VPt2Pd6 (Fmmm)

The starting structure is a guess, made by putting other elements into another crystal's structure, and relaxing or resizing it with learned potentials.

Structure relaxed by r2SCAN in our DFT code. Also run on that structure: the hybrid HSE06 (our DFT code). Relaxed separately: PBEsol (our DFT code) and the machine-learned potential PET-OMat-S.

Computing times, on virtual CPUs of a shared AMD EPYC server
Method | k-points | One run
r2SCAN (our DFT code) | 8×8×8 | 2.1 min on 1 CPU
r2SCAN (VASP) | 8×8×8 | not given
PBEsol (our DFT code) | 8×8×8 | 79 s on 1 CPU
MS-PBEl (VASP) | 8×8×8 | not given
r2SCAN+SOC (our DFT code) | 8×8×8 | 99 s on 4 CPUs
HSE06 (our DFT code) | 8×8×8 | 95 s on 12 CPUs
PET-OMat-S | n/a | under 1 s on 1 CPU
One run is the wall time to compute the 9-atom cell from scratch, at fixed geometry with those k-points, plus any analysis of its bands, orbitals and charges, which differs between methods.

HSE06 tends to make a metal's bands too wide and its moments too large, so a GGA is often nearer to measurement. The density of states is a broadened average over interpolated bands, and can be 20% or more from the value at the Fermi level itself.

data_VPt2Pd6
_symmetry_space_group_name_H-M 'Fmmm'
_symmetry_Int_Tables_number 69
_cell_length_a 3.867
_cell_length_b 11.682
_cell_length_c 11.716
_cell_angle_alpha 90
_cell_angle_beta 90
_cell_angle_gamma 90
loop_
_atom_site_label
_atom_site_fract_x
_atom_site_fract_y
_atom_site_fract_z
V1 0 0 0
Pd1 0 0.3362 0
Pd2 0 0.1636 0.1648
Pt1 0 0 0.341

Property | r2SCAN | HSE06 | PBEsol | PET-OMat-S
Formation energy (eV/atom) | −0.226 | n/a | −0.227 | −0.229
Volume per atom (Å³) | 14.70 | n/a | 14.39 | 15.02
Bulk modulus (GPa) | n/a | n/a | 228 | 189
Density of states at E_F (states/eV per atom) | 1.02 | 0.66 | 1.07 | n/a
Shear modulus (GPa) | n/a | n/a | 80 | 66
Debye temperature from elasticity (K) | n/a | n/a | 331 | 303
Highest phonon at Γ (cm⁻¹) | n/a | n/a | 218 | 203

It has no band gap in r2SCAN, and the states at the Fermi level are mainly Pd d and Pt d. It has none in HSE06 either.

At 0 K, PBEsol finds no imaginary vibration at the zone centre.